Relaxed surfaces of MgCd3In4Ag8 (Pm-3m)

Miller indices refer to the conventional cell with roughly a = 6.8 Å. A slab's termination, or an adsorbate's site, needn't be the most stable one. Unless it was free, the lattice is the bulk crystal's, which may come from another functional.

A (110) slab (16 Ag, 6 Cd, 8 In and 2 Mg atoms), relaxed in RPBE with the first 16 atoms held:
32
Lattice="6.943 0 0 0 9.8189 0 0 0 21.8089" pbc="T T F"
Ag 1.704 0 9.61
Ag 5.239 0 9.61
In 0 2.455 9.655
Cd 3.471 2.455 9.655
Ag 1.704 4.909 9.699
Ag 5.239 4.909 9.699
In 0 7.364 9.655
Cd 3.471 7.364 9.655
Cd 0 0 12.109
In 3.471 0 12.109
Ag 1.704 2.499 12.109
Ag 5.239 2.499 12.109
Mg 0 4.909 12.109
In 3.471 4.909 12.109
Ag 1.704 7.319 12.109
Ag 5.239 7.319 12.109
In 3.471 0 6.928
Cd 0 4.909 6.939
In 3.471 4.909 6.97
Mg 0 0 7.183
Ag 1.677 2.434 7.181
Ag 5.266 2.434 7.181
Ag 1.677 7.385 7.181
Ag 5.266 7.385 7.181
Ag 1.647 4.909 14.522
Ag 5.295 4.909 14.522
Ag 1.819 0 14.615
Ag 5.124 0 14.615
Cd 3.471 2.506 14.73
Cd 3.471 7.313 14.73
In 0 2.401 14.83
In 0 7.418 14.83

A (110) slab (16 Ag, 6 Cd, 8 In and 2 Mg atoms), relaxed in RPBE with the first 16 atoms held:
32
Lattice="6.943 0 0 0 9.8189 0 0 0 21.8089" pbc="T T F"
In 3.471 0 5.678
Cd 0 4.909 5.689
In 3.471 4.909 5.72
Mg 0 0 5.933
Ag 1.677 2.434 5.931
Ag 5.266 2.434 5.931
Ag 1.677 7.385 5.931
Ag 5.266 7.385 5.931
Ag 1.704 0 8.36
Ag 5.239 0 8.36
In 0 2.455 8.405
Cd 3.471 2.455 8.405
Ag 1.704 4.909 8.449
Ag 5.239 4.909 8.449
In 0 7.364 8.405
Cd 3.471 7.364 8.405
In 3.471 0 10.842
Ag 1.64 2.487 10.931
Ag 5.303 2.487 10.931
Mg 0 4.909 10.872
Ag 1.64 7.332 10.931
Ag 5.303 7.332 10.931
Cd 0 0 11.029
In 3.471 4.909 10.967
Ag 1.565 4.909 13.323
Ag 5.378 4.909 13.323
Ag 1.926 0 13.433
Ag 5.017 0 13.433
Cd 3.471 2.561 13.499
Cd 3.471 7.258 13.499
In 0 2.347 13.676
In 0 7.472 13.676

A (110) slab (16 Ag, 6 Cd, 8 In and 2 Mg atoms), relaxed in RPBE with the first 16 atoms held:
32
Lattice="6.943 0 0 0 9.8189 0 0 0 21.8089" pbc="T T F"
In 0 2.401 5.729
In 0 7.418 5.729
Cd 3.471 2.506 5.829
Cd 3.471 7.313 5.829
Ag 1.819 0 5.944
Ag 5.124 0 5.944
Ag 1.647 4.909 6.037
Ag 5.295 4.909 6.037
Cd 0 0 8.449
In 3.471 0 8.449
Ag 1.704 2.499 8.449
Ag 5.239 2.499 8.449
Mg 0 4.909 8.449
In 3.471 4.909 8.449
Ag 1.704 7.319 8.449
Ag 5.239 7.319 8.449
In 0 2.371 10.933
Ag 1.63 4.909 10.929
Ag 5.313 4.909 10.929
In 0 7.448 10.933
Ag 1.909 0 11.037
Ag 5.034 0 11.037
Cd 3.471 2.559 11.011
Cd 3.471 7.26 11.011
Mg 0 0 13.355
Ag 1.647 2.432 13.443
Ag 5.296 2.432 13.443
Ag 1.647 7.387 13.443
Ag 5.296 7.387 13.443
In 3.471 4.909 13.631
Cd 0 4.909 13.708
In 3.471 0 13.774

A (110) slab with CO2H added as an adsorbate (16 Ag, 1 C, 6 Cd, 1 H, 8 In, 2 Mg and 2 O atoms), relaxed in RPBE with the first 16 atoms held:
36
Lattice="6.943 0 0 0 9.8189 0 0 0 21.8089" pbc="T T F"
In 0 2.401 5.729
In 0 7.418 5.729
Cd 3.471 2.506 5.829
Cd 3.471 7.313 5.829
Ag 1.819 0 5.944
Ag 5.124 0 5.944
Ag 1.647 4.909 6.037
Ag 5.295 4.909 6.037
Cd 0 0 8.449
In 3.471 0 8.449
Ag 1.704 2.499 8.449
Ag 5.239 2.499 8.449
Mg 0 4.909 8.449
In 3.471 4.909 8.449
Ag 1.704 7.319 8.449
Ag 5.239 7.319 8.449
In 0.006 2.599 10.84
Ag 5.079 4.978 10.897
Cd 3.361 7.568 10.862
Cd 3.517 2.36 10.98
In 0.064 7.267 11.047
Ag 1.959 4.948 11.115
Ag 5.398 9.79 11.13
Ag 1.549 0.043 11.212
Ag 4.942 7.051 13.182
Ag 1.585 2.202 13.35
Ag 5.415 2.177 13.378
Cd 6.899 4.729 13.47
Ag 1.974 6.988 13.592
In 3.513 9.731 13.588
Mg 6.904 9.557 13.704
In 3.557 4.456 13.751
C 1.02 7.73 15.463
O 0.243 8.728 15.536
O 1.288 7.1 16.627
H 0.796 7.575 17.34

A (110) slab with CO2H added as an adsorbate (16 Ag, 1 C, 6 Cd, 1 H, 8 In, 2 Mg and 2 O atoms), relaxed in RPBE with the first 16 atoms held:
36
Lattice="6.943 0 0 0 9.8189 0 0 0 21.8089" pbc="T T F"
In 0 2.401 5.729
In 0 7.418 5.729
Cd 3.471 2.506 5.829
Cd 3.471 7.313 5.829
Ag 1.819 0 5.944
Ag 5.124 0 5.944
Ag 1.647 4.909 6.037
Ag 5.295 4.909 6.037
Cd 0 0 8.449
In 3.471 0 8.449
Ag 1.704 2.499 8.449
Ag 5.239 2.499 8.449
Mg 0 4.909 8.449
In 3.471 4.909 8.449
Ag 1.704 7.319 8.449
Ag 5.239 7.319 8.449
Cd 3.461 2.259 10.824
Cd 3.462 7.497 10.822
In 6.916 2.542 10.976
Ag 1.892 4.875 11.001
In 6.914 7.21 10.982
Ag 4.991 4.874 11.065
Ag 5.432 9.785 11.13
Ag 1.548 9.783 11.627
Ag 1.835 2.503 13.242
Ag 1.843 7.232 13.241
Ag 5.043 2.401 13.36
Ag 5.031 7.327 13.365
Cd 6.892 4.871 13.592
In 3.457 4.863 13.863
In 3.464 9.778 13.933
Mg 6.716 9.764 13.898
O 0.749 9.779 15.685
C 1.993 9.795 15.842
O 2.384 0.005 17.144
H 3.359 0.014 17.159

A (110) slab with CO2H added as an adsorbate (16 Ag, 1 C, 6 Cd, 1 H, 8 In, 2 Mg and 2 O atoms), relaxed in RPBE with the first 16 atoms held:
36
Lattice="6.943 0 0 0 9.8189 0 0 0 21.8089" pbc="T T F"
In 0 2.401 5.729
In 0 7.418 5.729
Cd 3.471 2.506 5.829
Cd 3.471 7.313 5.829
Ag 1.819 0 5.944
Ag 5.124 0 5.944
Ag 1.647 4.909 6.037
Ag 5.295 4.909 6.037
Cd 0 0 8.449
In 3.471 0 8.449
Ag 1.704 2.499 8.449
Ag 5.239 2.499 8.449
Mg 0 4.909 8.449
In 3.471 4.909 8.449
Ag 1.704 7.319 8.449
Ag 5.239 7.319 8.449
Cd 3.463 2.266 10.822
Cd 3.462 7.553 10.823
In 6.924 2.563 10.986
Ag 1.905 4.91 11.017
Ag 5.013 4.91 11.019
In 6.924 7.256 10.986
Ag 5.415 0 11.306
Ag 1.534 0 11.591
Ag 5.041 2.427 13.34
Ag 1.848 2.51 13.278
Ag 1.847 7.31 13.278
Ag 5.041 7.392 13.341
Cd 6.894 4.909 13.579
In 3.475 4.91 13.813
In 3.413 0 13.995
Mg 6.794 0 13.973
O 0.365 0.001 15.869
O 2.613 0.002 16.264
C 1.403 0.002 16.616
H 1.203 0.002 17.709

A (110) slab with CO2H added as an adsorbate (16 Ag, 1 C, 6 Cd, 1 H, 8 In, 2 Mg and 2 O atoms), relaxed in RPBE with the first 16 atoms held:
36
Lattice="6.943 0 0 0 9.8189 0 0 0 21.8089" pbc="T T F"
In 0 2.401 5.729
In 0 7.418 5.729
Cd 3.471 2.506 5.829
Cd 3.471 7.313 5.829
Ag 1.819 0 5.944
Ag 5.124 0 5.944
Ag 1.647 4.909 6.037
Ag 5.295 4.909 6.037
Cd 0 0 8.449
In 3.471 0 8.449
Ag 1.704 2.499 8.449
Ag 5.239 2.499 8.449
Mg 0 4.909 8.449
In 3.471 4.909 8.449
Ag 1.704 7.319 8.449
Ag 5.239 7.319 8.449
Cd 3.419 2.26 10.81
In 0.01 7.272 10.847
Ag 5.04 4.916 10.942
In 0.032 2.595 11.017
Ag 1.943 4.922 11.05
Cd 3.486 7.542 10.978
Ag 5.426 0.052 11.265
Ag 1.525 0.025 11.389
Ag 4.971 2.664 13.209
Ag 1.947 2.608 13.362
Ag 1.574 7.507 13.365
Ag 5.396 7.535 13.357
Cd 6.91 4.991 13.499
In 3.515 9.807 13.704
In 3.506 5.235 13.762
Mg 6.895 0.184 13.89
O 0.045 0.762 15.759
O 1.386 2.604 15.773
C 0.66 1.743 16.322
H 0.516 1.814 17.422

A (110) slab with CO2H added as an adsorbate (16 Ag, 1 C, 6 Cd, 1 H, 8 In, 2 Mg and 2 O atoms), relaxed in RPBE with the first 16 atoms held:
36
Lattice="6.943 0 0 0 9.8189 0 0 0 21.8089" pbc="T T F"
In 0 2.401 5.729
In 0 7.418 5.729
Cd 3.471 2.506 5.829
Cd 3.471 7.313 5.829
Ag 1.819 0 5.944
Ag 5.124 0 5.944
Ag 1.647 4.909 6.037
Ag 5.295 4.909 6.037
Cd 0 0 8.449
In 3.471 0 8.449
Ag 1.704 2.499 8.449
Ag 5.239 2.499 8.449
Mg 0 4.909 8.449
In 3.471 4.909 8.449
Ag 1.704 7.319 8.449
Ag 5.239 7.319 8.449
Cd 3.471 2.2 10.786
Cd 3.471 7.65 10.791
In 0 7.29 10.941
In 0 2.573 10.958
Ag 1.959 4.933 11.03
Ag 4.984 4.933 11.03
Ag 1.479 0.025 11.582
Ag 5.464 0.025 11.582
Ag 1.925 2.565 13.243
Ag 5.018 2.565 13.243
Ag 1.909 7.313 13.245
Ag 5.034 7.313 13.245
Cd 0 4.94 13.452
In 3.471 0.017 13.836
In 3.471 4.943 13.995
Mg 0 9.754 14.164
O 0 1.178 15.867
O 0 8.767 16.022
C 0 0.105 16.563
H 0 0.184 17.668

A (110) slab (16 Ag, 6 Cd, 8 In and 2 Mg atoms), relaxed in RPBE with the first 16 atoms held:
32
Lattice="6.943 0 0 0 9.8189 0 0 0 21.8089" pbc="T T F"
In 0 2.401 5.729
In 0 7.418 5.729
Cd 3.471 2.506 5.829
Cd 3.471 7.313 5.829
Ag 1.819 0 5.944
Ag 5.124 0 5.944
Ag 1.647 4.909 6.037
Ag 5.295 4.909 6.037
Cd 0 0 8.449
In 3.471 0 8.449
Ag 1.704 2.499 8.449
Ag 5.239 2.499 8.449
Mg 0 4.909 8.449
In 3.471 4.909 8.449
Ag 1.704 7.319 8.449
Ag 5.239 7.319 8.449
In 0 2.238 10.931
Ag 1.604 4.754 10.925
Ag 5.339 4.754 10.925
Cd 3.471 7.097 10.907
In 0 7.311 11.048
Ag 1.901 9.667 11.05
Ag 5.042 9.667 11.05
Cd 3.471 2.423 11.088
Mg 0 0.038 13.376
Ag 1.905 7.554 13.422
Ag 5.038 7.554 13.422
Ag 1.541 2.599 13.491
Ag 5.402 2.599 13.491
In 3.471 4.936 13.542
Cd 0 5.184 13.707
In 3.471 0.266 13.801
